Relaxed structures from a DFT study of these cases:
- bis(tert-butylimido)bis(dimethylamido)molybdenum adsorbed on a full inhibitor layer of butylphosphonic acid (bound by BuPO3H2 → PC4H10O3* + ½ H2; 5.6 per nm²) on bare TiN(100)
- the reaction Mo(NtBu)2(NMe2)2 → Mo(NtBu)2(NMe2)* + NMe2* (Mo(NtBu)2(NMe2)2 = bis(tert-butylimido)bis(dimethylamido)molybdenum) at a full inhibitor layer of butylphosphonic acid (bound by BuPO3H2 → PC4H10O3* + ½ H2; 5.6 per nm²) on bare TiN(100)
- the reaction [C4H9O3P]H* + Mo(NtBu)2(NMe2)2 → [C4H9O3P]Mo(NtBu)2(NMe2)* + HNMe2 (Mo(NtBu)2(NMe2)2 = bis(tert-butylimido)bis(dimethylamido)molybdenum) at a full inhibitor layer of butylphosphonic acid (bound by BuPO3H2 → PC4H10O3* + ½ H2; 5.6 per nm²) on bare TiN(100)
- bis(tert-butylimido)bis(dimethylamido)molybdenum adsorbed on a full inhibitor layer of butylphosphonic acid (bound by BuPO3H2 → PC4H10O3* + ½ H2; 5.6 per nm²), less one molecule per cell, on bare TiN(100)
- the reaction [C4H9O3P]H* + Mo(NtBu)2(NMe2)2 → [C4H9O3P]Mo(NtBu)2(NMe2)* + HNMe2 (Mo(NtBu)2(NMe2)2 = bis(tert-butylimido)bis(dimethylamido)molybdenum) at a full inhibitor layer of butylphosphonic acid (bound by BuPO3H2 → PC4H10O3* + ½ H2; 5.6 per nm²), less one molecule per cell, on bare TiN(100)
- the reaction Mo(NtBu)2(NMe2)2 → Mo(NtBu)2(NMe2)* + NMe2* (Mo(NtBu)2(NMe2)2 = bis(tert-butylimido)bis(dimethylamido)molybdenum) at a full inhibitor layer of butylphosphonic acid (bound by BuPO3H2 → PC4H10O3* + ½ H2; 5.6 per nm²), less one molecule per cell, on bare TiN(100)

They can include metastable forms and reference structures, such as a clean host or a free molecule. Learned potentials proposed many of the starting structures, and made any amorphous part.

A slab (C52H130MoN84O30P10Ti80), relaxed in r2SCAN+rVV10 with the first 80 atoms held:
387
Lattice="13.3585 0 0 0 13.3585 0 0 0 35" pbc="T T F"
N 0 0 6
N 6.679 0 6
Ti 4.676 0.668 6
Ti 11.355 0.668 6
N 2.672 1.336 6
N 9.351 1.336 6
Ti 0.668 2.004 6
Ti 7.347 2.004 6
N 5.343 2.672 6
N 12.023 2.672 6
Ti 3.34 3.34 6
Ti 10.019 3.34 6
N 1.336 4.008 6
N 8.015 4.008 6
Ti 6.011 4.676 6
Ti 12.691 4.676 6
N 4.008 5.343 6
N 10.687 5.343 6
Ti 2.004 6.011 6
Ti 8.683 6.011 6
N 0 6.679 6
N 6.679 6.679 6
Ti 4.676 7.347 6
Ti 11.355 7.347 6
N 2.672 8.015 6
N 9.351 8.015 6
Ti 0.668 8.683 6
Ti 7.347 8.683 6
N 5.343 9.351 6
N 12.023 9.351 6
Ti 3.34 10.019 6
Ti 10.019 10.019 6
N 1.336 10.687 6
N 8.015 10.687 6
Ti 6.011 11.355 6
Ti 12.691 11.355 6
N 4.008 12.023 6
N 10.687 12.023 6
Ti 2.004 12.691 6
Ti 8.683 12.691 6
Ti 0 0 8.112
Ti 6.679 0 8.112
N 4.676 0.668 8.112
N 11.355 0.668 8.112
Ti 2.672 1.336 8.112
Ti 9.351 1.336 8.112
N 0.668 2.004 8.112
N 7.347 2.004 8.112
Ti 5.343 2.672 8.112
Ti 12.023 2.672 8.112
N 3.34 3.34 8.112
N 10.019 3.34 8.112
Ti 1.336 4.008 8.112
Ti 8.015 4.008 8.112
N 6.011 4.676 8.112
N 12.691 4.676 8.112
Ti 4.008 5.343 8.112
Ti 10.687 5.343 8.112
N 2.004 6.011 8.112
N 8.683 6.011 8.112
Ti 0 6.679 8.112
Ti 6.679 6.679 8.112
N 4.676 7.347 8.112
N 11.355 7.347 8.112
Ti 2.672 8.015 8.112
Ti 9.351 8.015 8.112
N 0.668 8.683 8.112
N 7.347 8.683 8.112
Ti 5.343 9.351 8.112
Ti 12.023 9.351 8.112
N 3.34 10.019 8.112
N 10.019 10.019 8.112
Ti 1.336 10.687 8.112
Ti 8.015 10.687 8.112
N 6.011 11.355 8.112
N 12.691 11.355 8.112
Ti 4.008 12.023 8.112
Ti 10.687 12.023 8.112
N 2.004 12.691 8.112
N 8.683 12.691 8.112
Ti 4.675 0.671 10.228
Ti 11.356 0.665 10.221
Ti 0.667 2.007 10.228
Ti 7.348 2.001 10.222
Ti 3.341 3.337 10.221
Ti 10.018 3.343 10.228
Ti 6.011 4.679 10.227
Ti 12.692 4.673 10.222
Ti 2.003 6.015 10.228
Ti 8.685 6.009 10.221
Ti 4.677 7.345 10.222
Ti 11.354 7.351 10.228
Ti 0.67 8.68 10.221
Ti 7.347 8.687 10.228
Ti 3.339 10.023 10.228
Ti 10.021 10.016 10.221
Ti 6.013 11.353 10.222
Ti 12.69 11.358 10.228
Ti 2.006 12.688 10.222
Ti 8.682 12.694 10.228
N 0.002 0.001 10.256
N 6.679 0 10.256
N 2.671 1.335 10.255
N 9.353 1.337 10.256
N 5.345 2.673 10.256
N 12.022 2.671 10.255
N 1.338 4.009 10.256
N 8.014 4.007 10.255
N 4.007 5.343 10.255
N 10.689 5.345 10.256
N -0.001 6.679 10.255
N 6.681 6.681 10.256
N 2.674 8.017 10.256
N 9.351 8.015 10.255
N 5.343 9.351 10.255
N 12.025 9.352 10.256
N 1.335 10.686 10.255
N 8.017 10.688 10.256
N 4.01 12.024 10.257
N 10.686 12.022 10.255
N 4.669 0.684 12.305
N 11.361 0.651 12.284
N 0.661 2.02 12.305
N 7.353 1.987 12.284
N 3.346 3.323 12.283
N 10.012 3.356 12.304
N 6.004 4.692 12.303
N 12.697 4.659 12.284
N 1.997 6.028 12.304
N 8.689 5.995 12.284
N 4.682 7.331 12.284
N 11.348 7.364 12.304
N 0.675 8.666 12.284
N 7.341 8.7 12.304
N 3.333 10.035 12.304
N 10.025 10.002 12.284
N 6.018 11.339 12.284
N 12.684 11.371 12.304
N 2.01 12.674 12.284
N 8.676 12.707 12.304
Ti -0.001 0.002 12.36
Ti 6.684 0 12.377
Ti 2.677 1.336 12.376
Ti 9.35 1.338 12.36
Ti 5.343 2.674 12.359
Ti 12.027 2.672 12.376
Ti 1.335 4.01 12.359
Ti 8.02 4.009 12.375
Ti 4.013 5.344 12.375
Ti 10.686 5.346 12.359
Ti 0.005 6.68 12.376
Ti 6.679 6.682 12.359
Ti 2.671 8.018 12.36
Ti 9.356 8.016 12.375
Ti 5.349 9.352 12.376
Ti 12.023 9.353 12.36
Ti 1.342 10.687 12.375
Ti 8.014 10.689 12.359
Ti 4.008 12.025 12.361
Ti 10.692 12.024 12.374
O 7.837 3.88 14.35
O 10.51 11.896 14.349
O 0.201 0.095 14.444
O 2.494 1.206 14.352
O 9.548 1.435 14.445
O 11.843 2.542 14.353
O 5.543 2.771 14.442
O 1.535 4.106 14.442
O 3.83 5.214 14.35
O 10.887 5.441 14.444
O 13.182 6.548 14.351
O 6.88 6.779 14.444
O 9.174 7.887 14.352
O 2.873 8.115 14.445
O 5.167 9.223 14.351
O 12.226 9.447 14.445
O 1.162 10.558 14.351
O 8.215 10.786 14.441
O 4.21 12.12 14.448
O 6.502 13.23 14.355
P 1.309 0.826 15.225
P 10.658 2.162 15.225
P 6.653 3.5 15.222
P 2.646 4.832 15.223
P 11.997 6.168 15.224
P 7.99 7.506 15.225
P 3.984 8.841 15.226
P 13.337 10.174 15.225
P 9.326 11.513 15.221
P 5.319 12.849 15.229
H 8.921 0.251 15.293
H 4.913 1.589 15.289
H 0.904 2.924 15.287
H 10.257 4.261 15.288
H 6.253 5.598 15.289
H 2.245 6.931 15.29
H 11.598 8.266 15.29
H 7.585 9.605 15.288
H 3.583 10.939 15.296
H 12.932 12.272 15.291
O 4.764 0.799 15.892
O 0.753 2.134 15.888
O 10.106 3.471 15.89
O 6.101 4.807 15.89
O 2.094 6.139 15.89
O 11.446 7.475 15.891
O 7.437 8.814 15.89
O 3.435 10.148 15.897
O 12.783 11.48 15.892
O 8.774 12.817 15.893
H 11.321 0.168 16.302
H 7.312 1.502 16.296
H 3.31 2.834 16.289
H 12.658 4.17 16.296
H 8.651 5.511 16.301
H 4.652 6.843 16.286
H 0.647 8.177 16.29
H 9.991 9.512 16.278
H 5.98 10.857 16.313
H 1.974 12.192 16.302
C 11.188 1.199 16.639
C 7.187 2.535 16.632
C 3.178 3.864 16.631
C 12.53 5.201 16.634
C 8.523 6.543 16.637
C 4.519 7.871 16.631
C 0.516 9.207 16.633
C 9.865 10.541 16.623
C 5.851 11.89 16.645
C 1.839 13.223 16.638
H 10.862 10.929 16.844
H 2.832 0.258 16.87
H 12.182 1.591 16.867
H 8.183 2.923 16.854
H 4.173 4.254 16.858
H 0.168 5.589 16.857
H 9.518 6.932 16.86
H 5.513 8.262 16.86
H 1.51 9.598 16.857
H 6.847 12.28 16.869
H 9.304 0.893 17.664
H 5.313 2.226 17.673
H 1.3 3.548 17.663
H 10.654 4.893 17.672
H 6.647 6.231 17.674
H 2.637 7.56 17.658
H 11.998 8.891 17.664
H 7.993 10.232 17.672
H 3.969 11.595 17.676
H 13.308 12.92 17.651
C 10.307 1.257 17.888
C 6.314 2.602 17.885
C 2.302 3.917 17.883
C 11.657 5.262 17.888
C 7.648 6.606 17.89
C 3.642 7.917 17.883
C 13 9.259 17.886
C 9 10.593 17.883
C 4.974 11.956 17.897
C 0.952 13.28 17.883
H 0.851 0.961 18.214
H 10.206 2.298 18.217
H 6.206 3.646 18.201
H 2.197 4.957 18.213
H 11.553 6.303 18.212
H 7.539 7.649 18.208
H 3.546 8.953 18.226
H 12.896 10.297 18.218
H 8.906 11.63 18.222
H 4.876 12.998 18.222
H 3.083 2.065 18.634
H 4.412 6.049 18.608
H 0.421 7.404 18.631
H 9.77 8.727 18.609
H 1.721 11.423 18.635
H 11.071 12.759 18.646
H 7.09 0.76 18.671
H 12.431 3.412 18.653
H 8.425 4.762 18.668
H 5.73 10.099 18.667
C 10.903 0.421 19.015
C 6.926 1.789 19.019
C 2.907 3.082 19.006
C 12.263 4.434 19.016
C 8.255 5.787 19.023
C 4.238 7.062 18.995
C 0.242 8.419 19.008
C 9.615 9.745 18.99
C 5.562 11.122 19.03
C 1.533 12.437 19.012
H 10.611 10.131 19.228
H 11.893 0.814 19.269
H 7.918 2.188 19.254
H 3.894 3.483 19.261
H 13.253 4.831 19.262
H 9.245 6.188 19.266
H 5.226 7.455 19.26
H 1.227 8.819 19.272
H 6.553 11.512 19.292
H 2.513 12.838 19.296
H 1.06 2.592 20.038
H 2.385 6.565 20.01
H 11.741 7.938 20.019
H 7.773 9.3 20.045
H 3.692 10.673 20.029
H 13.017 11.938 19.984
H 5.093 1.323 20.087
H 10.419 3.961 20.06
H 6.414 5.318 20.074
H 9.055 13.298 20.052
C 3.366 6.99 20.239
C 0.633 12.364 20.237
C 10.037 0.372 20.266
C 6.073 1.77 20.278
C 2.042 3.021 20.256
C 11.401 4.394 20.27
C 7.395 5.756 20.279
C 12.726 8.351 20.252
C 8.771 9.697 20.252
C 4.677 11.083 20.268
H 9.873 1.373 20.674
H 5.904 2.782 20.657
H 1.88 4.019 20.675
H 11.239 5.398 20.67
H 7.229 6.763 20.67
H 3.202 7.983 20.665
H 12.575 9.343 20.685
H 8.643 10.695 20.679
H 4.525 12.085 20.682
H 0.46 13.356 20.661
H 2.511 2.408 21.028
H 3.827 6.37 21.011
H 13.18 7.718 21.018
H 9.229 9.066 21.018
H 1.078 11.743 21.016
H 10.505 13.125 21.046
H 6.552 1.193 21.071
H 11.87 3.795 21.053
H 7.867 5.166 21.068
H 5.112 10.47 21.061
H 6.976 12.074 21.773
H 2.741 9.915 22.118
H 6.849 9.595 22.356
H 2.671 13.312 22.363
H 4.571 1.618 22.617
H 1.233 9.105 22.593
C 2.014 9.794 22.923
C 7.113 12.248 22.852
H 8.196 12.252 23.046
H 1.565 1.16 23.052
H 4.034 7.93 23.118
H 1.561 10.766 23.122
H 6.715 13.231 23.095
C 2.247 0.341 23.293
H 3.498 2.809 23.372
C 6.987 9.907 23.402
C 4.149 1.953 23.565
H 2.51 7.176 23.619
H 8.065 9.878 23.612
N 6.451 11.231 23.638
H 1.675 12.9 23.767
C 3.294 7.877 23.918
H 6.497 9.172 24.041
C 3.361 0.816 24.227
H 4.967 2.275 24.212
C 2.706 9.268 24.184
N 3.782 10.147 24.546
N 4.28 13.102 24.499
H 3.782 7.493 24.816
Mo 4.89 11.483 24.811
H 0.883 8.525 25.101
C 1.704 9.205 25.343
H 2.075 2.123 25.39
H 1.293 10.197 25.538
C 2.766 1.293 25.557
H 2.227 0.477 26.041
H 3.558 1.628 26.229
H 2.194 8.85 26.251
N 5.398 11.396 26.711
H 5.96 0.056 26.778
H 4.86 9.395 27.009
C 5.913 12.543 27.429
C 5.276 10.233 27.564
H 6.923 12.347 27.816
H 6.255 9.931 27.964
H 5.272 12.787 28.289
H 4.623 10.443 28.424

A slab (C52H130MoN84O30P10Ti80), relaxed in r2SCAN+rVV10 with the first 80 atoms held:
387
Lattice="13.3585 0 0 0 13.3585 0 0 0 35" pbc="T T F"
N 0 0 6
N 6.679 0 6
Ti 4.676 0.668 6
Ti 11.355 0.668 6
N 2.672 1.336 6
N 9.351 1.336 6
Ti 0.668 2.004 6
Ti 7.347 2.004 6
N 5.343 2.672 6
N 12.023 2.672 6
Ti 3.34 3.34 6
Ti 10.019 3.34 6
N 1.336 4.008 6
N 8.015 4.008 6
Ti 6.011 4.676 6
Ti 12.691 4.676 6
N 4.008 5.343 6
N 10.687 5.343 6
Ti 2.004 6.011 6
Ti 8.683 6.011 6
N 0 6.679 6
N 6.679 6.679 6
Ti 4.676 7.347 6
Ti 11.355 7.347 6
N 2.672 8.015 6
N 9.351 8.015 6
Ti 0.668 8.683 6
Ti 7.347 8.683 6
N 5.343 9.351 6
N 12.023 9.351 6
Ti 3.34 10.019 6
Ti 10.019 10.019 6
N 1.336 10.687 6
N 8.015 10.687 6
Ti 6.011 11.355 6
Ti 12.691 11.355 6
N 4.008 12.023 6
N 10.687 12.023 6
Ti 2.004 12.691 6
Ti 8.683 12.691 6
Ti 0 0 8.112
Ti 6.679 0 8.112
N 4.676 0.668 8.112
N 11.355 0.668 8.112
Ti 2.672 1.336 8.112
Ti 9.351 1.336 8.112
N 0.668 2.004 8.112
N 7.347 2.004 8.112
Ti 5.343 2.672 8.112
Ti 12.023 2.672 8.112
N 3.34 3.34 8.112
N 10.019 3.34 8.112
Ti 1.336 4.008 8.112
Ti 8.015 4.008 8.112
N 6.011 4.676 8.112
N 12.691 4.676 8.112
Ti 4.008 5.343 8.112
Ti 10.687 5.343 8.112
N 2.004 6.011 8.112
N 8.683 6.011 8.112
Ti 0 6.679 8.112
Ti 6.679 6.679 8.112
N 4.676 7.347 8.112
N 11.355 7.347 8.112
Ti 2.672 8.015 8.112
Ti 9.351 8.015 8.112
N 0.668 8.683 8.112
N 7.347 8.683 8.112
Ti 5.343 9.351 8.112
Ti 12.023 9.351 8.112
N 3.34 10.019 8.112
N 10.019 10.019 8.112
Ti 1.336 10.687 8.112
Ti 8.015 10.687 8.112
N 6.011 11.355 8.112
N 12.691 11.355 8.112
Ti 4.008 12.023 8.112
Ti 10.687 12.023 8.112
N 2.004 12.691 8.112
N 8.683 12.691 8.112
Ti 4.675 0.671 10.229
Ti 11.357 0.666 10.222
Ti 0.667 2.007 10.229
Ti 7.348 2.001 10.222
Ti 3.341 3.336 10.222
Ti 10.018 3.343 10.228
Ti 6.011 4.678 10.228
Ti 12.692 4.672 10.221
Ti 2.003 6.014 10.227
Ti 8.684 6.009 10.221
Ti 4.677 7.345 10.221
Ti 11.354 7.351 10.228
Ti 0.669 8.681 10.221
Ti 7.347 8.687 10.227
Ti 3.339 10.023 10.228
Ti 10.021 10.017 10.221
Ti 6.013 11.353 10.221
Ti 12.691 11.359 10.228
Ti 2.005 12.689 10.222
Ti 8.682 12.695 10.228
N 0.002 0.002 10.257
N 6.679 0 10.256
N 2.671 1.335 10.256
N 9.353 1.337 10.256
N 5.345 2.673 10.256
N 12.022 2.671 10.256
N 1.338 4.009 10.255
N 8.014 4.007 10.255
N 4.007 5.343 10.255
N 10.689 5.345 10.255
N -0.001 6.679 10.255
N 6.681 6.681 10.255
N 2.674 8.017 10.255
N 9.351 8.015 10.255
N 5.343 9.351 10.254
N 12.025 9.353 10.256
N 1.335 10.687 10.255
N 8.017 10.689 10.255
N 4.01 12.024 10.256
N 10.686 12.022 10.255
N 4.669 0.684 12.306
N 11.361 0.652 12.284
N 0.661 2.02 12.306
N 7.353 1.987 12.284
N 3.346 3.323 12.283
N 10.012 3.356 12.305
N 6.004 4.692 12.304
N 12.696 4.659 12.283
N 1.997 6.028 12.303
N 8.689 5.995 12.283
N 4.682 7.331 12.283
N 11.348 7.364 12.303
N 0.674 8.666 12.283
N 7.341 8.7 12.303
N 3.333 10.036 12.303
N 10.026 10.003 12.283
N 6.018 11.339 12.284
N 12.684 11.371 12.304
N 2.011 12.675 12.285
N 8.676 12.707 12.304
Ti 0.001 0.003 12.362
Ti 6.684 0 12.377
Ti 2.677 1.337 12.377
Ti 9.35 1.338 12.36
Ti 5.343 2.674 12.36
Ti 12.027 2.672 12.377
Ti 1.334 4.01 12.358
Ti 8.02 4.008 12.375
Ti 4.013 5.344 12.374
Ti 10.686 5.346 12.358
Ti 0.005 6.68 12.374
Ti 6.679 6.682 12.358
Ti 2.671 8.018 12.357
Ti 9.356 8.016 12.374
Ti 5.349 9.352 12.372
Ti 12.022 9.354 12.359
Ti 1.342 10.688 12.374
Ti 8.015 10.69 12.358
Ti 4.008 12.026 12.361
Ti 10.693 12.024 12.373
O 3.829 5.213 14.349
O 13.179 6.549 14.35
O 5.168 9.226 14.348
O 1.162 10.557 14.35
O 10.512 11.898 14.349
O 2.497 1.21 14.356
O 9.548 1.434 14.446
O 11.843 2.541 14.354
O 5.543 2.768 14.445
O 7.836 3.879 14.352
O 1.533 4.105 14.441
O 10.884 5.441 14.442
O 6.879 6.779 14.442
O 9.174 7.885 14.35
O 2.874 8.117 14.439
O 12.225 9.449 14.443
O 8.217 10.787 14.441
O 4.21 12.122 14.449
O 6.503 13.229 14.356
O 0.206 0.097 14.45
P 1.314 0.828 15.231
P 10.657 2.162 15.226
P 6.651 3.5 15.224
P 2.642 4.836 15.219
P 11.995 6.167 15.222
P 7.989 7.506 15.223
P 3.985 8.843 15.22
P 13.338 10.173 15.223
P 9.329 11.512 15.221
P 5.321 12.847 15.231
H 8.921 0.249 15.296
H 4.913 1.585 15.299
H 0.903 2.924 15.295
H 10.254 4.261 15.287
H 6.25 5.599 15.284
H 2.246 6.937 15.277
H 11.596 8.266 15.287
H 7.588 9.605 15.286
H 3.583 10.942 15.291
H 12.938 12.272 15.295
O 4.77 0.794 15.902
O 0.758 2.135 15.898
O 10.104 3.471 15.89
O 6.097 4.809 15.886
O 2.089 6.146 15.879
O 11.442 7.475 15.887
O 7.437 8.814 15.888
O 3.432 10.148 15.89
O 12.788 11.479 15.894
O 8.777 12.815 15.896
H 11.316 0.169 16.305
H 7.309 1.508 16.312
H 3.296 2.844 16.316
H 12.656 4.171 16.297
H 8.645 5.509 16.3
H 4.646 6.843 16.282
H 0.646 8.172 16.282
H 9.997 9.509 16.268
H 5.987 10.848 16.294
H 1.982 12.194 16.302
C 11.185 1.2 16.641
C 7.182 2.542 16.64
C 3.172 3.881 16.638
C 12.526 5.202 16.634
C 8.52 6.541 16.635
C 4.518 7.873 16.625
C 0.516 9.201 16.628
C 9.871 10.536 16.618
C 5.857 11.877 16.64
C 1.847 13.223 16.643
H 10.868 10.923 16.838
H 2.84 0.256 16.876
H 12.18 1.59 16.87
H 8.178 2.932 16.863
H 4.17 4.27 16.854
H 0.163 5.593 16.858
H 9.517 6.928 16.857
H 5.514 8.261 16.851
H 1.511 9.591 16.853
H 6.852 12.266 16.865
H 13.309 12.94 17.647
H 9.298 0.903 17.665
H 5.301 2.25 17.673
H 1.312 3.556 17.698
H 10.649 4.891 17.668
H 6.645 6.235 17.673
H 2.639 7.564 17.653
H 12.002 8.872 17.662
H 8.004 10.218 17.67
H 3.978 11.569 17.675
C 10.303 1.262 17.889
C 6.304 2.619 17.889
C 2.301 3.972 17.891
C 11.65 5.264 17.886
C 7.646 6.61 17.888
C 3.642 7.929 17.875
C 13 9.25 17.881
C 9.01 10.58 17.88
C 4.985 11.923 17.896
C 0.96 13.271 17.889
H 0.882 0.946 18.245
H 10.207 2.302 18.218
H 6.201 3.665 18.2
H 2.16 5.024 18.161
H 11.543 6.306 18.206
H 7.538 7.654 18.203
H 3.54 8.968 18.207
H 12.886 10.289 18.207
H 8.915 11.616 18.226
H 4.892 12.959 18.242
H 4.418 6.074 18.622
H 0.438 7.407 18.636
H 9.786 8.711 18.594
H 5.746 10.05 18.621
H 1.707 11.384 18.588
H 11.058 12.759 18.642
H 7.068 0.777 18.689
H 12.434 3.42 18.66
H 8.42 4.768 18.673
H 3.123 2.191 18.77
C 10.894 0.42 19.014
C 6.898 1.806 19.033
C 12.256 4.442 19.018
C 8.252 5.794 19.025
C 4.241 7.09 18.997
C 0.253 8.423 19.007
C 9.63 9.727 18.98
C 5.58 11.064 19.008
C 1.517 12.385 18.998
C 2.942 3.235 19.059
H 10.627 10.114 19.216
H 11.886 0.808 19.27
H 7.887 2.205 19.284
H 3.929 3.667 19.256
H 13.243 4.848 19.267
H 9.242 6.194 19.267
H 5.227 7.489 19.258
H 1.237 8.833 19.263
H 6.572 11.449 19.272
H 2.492 12.768 19.319
H 12.975 11.866 19.906
H 2.385 6.611 20.011
H 11.763 7.933 20.034
H 7.795 9.273 20.043
H 3.717 10.596 20.015
H 9.043 13.303 20.049
H 5.044 1.346 20.06
H 10.413 3.96 20.058
H 6.407 5.336 20.073
H 1.158 2.748 20.201
C 3.368 7.031 20.24
C 8.793 9.672 20.246
C 0.589 12.27 20.199
C 10.027 0.372 20.264
C 6.02 1.788 20.276
C 2.108 3.274 20.331
C 11.39 4.401 20.269
C 7.39 5.768 20.279
C 12.745 8.357 20.256
C 4.706 10.999 20.252
H 1.879 4.304 20.62
H 9.867 1.373 20.675
H 5.846 2.8 20.653
H 11.219 5.407 20.663
H 7.231 6.776 20.671
H 3.208 8.029 20.659
H 12.587 9.351 20.683
H 8.666 10.668 20.678
H 4.561 11.99 20.689
H 0.414 13.245 20.66
H 3.824 6.415 21.018
H 13.21 7.735 21.025
H 9.258 9.039 21.007
H 5.148 10.366 21.027
H 1.008 11.612 20.963
H 10.492 13.121 21.043
H 6.479 1.207 21.078
H 11.861 3.81 21.058
H 7.857 5.174 21.068
H 2.64 2.808 21.161
H 7.026 12.061 21.725
H 3.714 0.479 21.903
H 2.733 10.022 22.234
H 2.033 0.903 22.279
H 6.956 9.59 22.405
H 2.607 12.6 22.519
C 2.885 0.293 22.59
H 1.357 9.029 22.758
C 7.212 12.268 22.791
H 8.302 12.284 22.935
H 4.296 8.114 22.964
H 6.818 13.255 23.023
C 2.093 9.769 23.082
H 4.662 2.211 23.433
C 7.137 9.946 23.43
H 1.563 10.671 23.395
H 2.899 7.172 23.516
H 8.224 9.936 23.594
N 6.594 11.272 23.638
H 3.017 2.773 23.785
C 3.634 7.925 23.811
C 3.299 0.633 24.024
C 3.803 2.079 24.094
H 6.685 9.231 24.119
C 2.94 9.225 24.237
N 4.368 13.114 24.431
H 4.232 7.529 24.634
N 3.953 10.178 24.592
H 1.292 1.113 24.703
Mo 5.04 11.535 24.818
H 1.753 12.768 24.915
C 2.11 0.44 24.971
H 4.108 2.327 25.112
H 1.279 8.234 25.224
C 2.052 8.969 25.461
H 1.57 9.896 25.777
H 2.41 0.643 26.001
H 2.649 8.591 26.292
H 5.94 0.252 26.748
N 5.56 11.549 26.717
H 5.193 9.514 27.048
C 5.98 12.748 27.412
C 5.554 10.391 27.584
H 7.008 12.65 27.787
H 6.562 10.172 27.963
H 5.332 12.947 28.278
H 4.905 10.557 28.457
